Relaxed crystal structures

Co3Sb4O6F6 (I-43m), relaxed in r2SCAN:
{"group": "I-43m", "cell": {"a": 8.18}, "sites": [["Co", "6b", 0, 0.5, 0.5], ["Sb", "8c", 0.1596, 0.1596, 0.1596], ["O", "12e", 0.2484, 0, 0], ["F", "12d", 0.25, 0.5, 0]]}

Co4F11 (P1), relaxed in r2SCAN:
{"group": "P1", "cell": {"a": 5.476, "b": 5.171, "c": 8.776, "alpha": 104.2, "beta": 102.81, "gamma": 58.05}, "sites": [["Co", "1a", 0.99, 0.002, 0.994], ["Co", "1a", 0.8935, 0.7184, 0.2957], ["Co", "1a", 0.5713, 0.496, 0.5268], ["Co", "1a", 0.2749, 0.2558, 0.7625], ["F", "1a", 0.6909, 0.079, 0.8333], ["F", "1a", 0.9709, 0.3376, 0.1239], ["F", "1a", 0.2101, 0.5821, 0.9537], ["F", "1a", 0.2459, 0.0164, 0.8796], ["F", "1a", 0.7908, 0.9509, 0.1353], ["F", "1a", 0.8618, 0.4408, 0.7047], ["F", "1a", 0.2968, 0.5485, 0.3357], ["F", "1a", 0.3756, 0.9192, 0.5812], ["F", "1a", 0.7474, 0.0729, 0.46], ["F", "1a", 0.8131, 0.5089, 0.4017], ["F", "1a", 0.3131, 0.4844, 0.6435]]}

Co5F14 (C2), relaxed in r2SCAN:
{"group": "C2", "cell": {"a": 19.3, "b": 5.287, "c": 5.127, "beta": 89.73}, "sites": [["Co", "2a", 0, 0, 0], ["Co", "4c", 0.1544, 0.2304, 0.2574], ["Co", "4c", 0.1529, 0.7301, 0.753], ["F", "4c", 0.0546, 0.2284, 0.1811], ["F", "4c", 0.0541, 0.7666, 0.818], ["F", "4c", 0.2506, 0.2089, 0.333], ["F", "4c", 0.1671, 0.0403, 0.9552], ["F", "4c", 0.1678, 0.535, 0.0503], ["F", "4c", 0.1373, 0.9233, 0.4515], ["F", "4c", 0.1344, 0.4234, 0.5473]]}

CoF3 (C2), relaxed in r2SCAN:
{"group": "C2", "cell": {"a": 7.303, "b": 7.451, "c": 9.902, "beta": 90.13}, "sites": [["Co", "2a", 0, 0.067, 0], ["Co", "4c", 0.2536, -0.0151, 0.3143], ["Co", "4c", 0.7548, -0.0164, 0.3114], ["F", "2a", 0, 0.2958, 0], ["F", "4c", 0.1853, 0.0064, 0.1341], ["F", "4c", 0.8228, 0.9775, 0.1211], ["F", "4c", 0.3067, -0.0305, 0.4957], ["F", "4c", 0.0011, 0.0328, 0.3585], ["F", "4c", 0.5047, 0.9389, 0.269], ["F", "4c", 0.3072, 0.2388, 0.3192], ["F", "4c", 0.2027, 0.7287, 0.3053]]}

CoF3 (C2), relaxed in r2SCAN+U:
{"group": "C2", "cell": {"a": 7.317, "b": 7.455, "c": 9.923, "beta": 89.82}, "sites": [["Co", "2a", 0, 0.067, 0], ["Co", "4c", 0.253, -0.0157, 0.3139], ["Co", "4c", 0.7545, -0.0169, 0.3124], ["F", "2a", 0, 0.296, 0], ["F", "4c", 0.1839, 0.0046, 0.1339], ["F", "4c", 0.8209, 0.9806, 0.1217], ["F", "4c", 0.3084, -0.0309, 0.4955], ["F", "4c", 0.0027, 0.0341, 0.3586], ["F", "4c", 0.5025, 0.9361, 0.2696], ["F", "4c", 0.3067, 0.24, 0.3182], ["F", "4c", 0.2022, 0.7264, 0.3074]]}
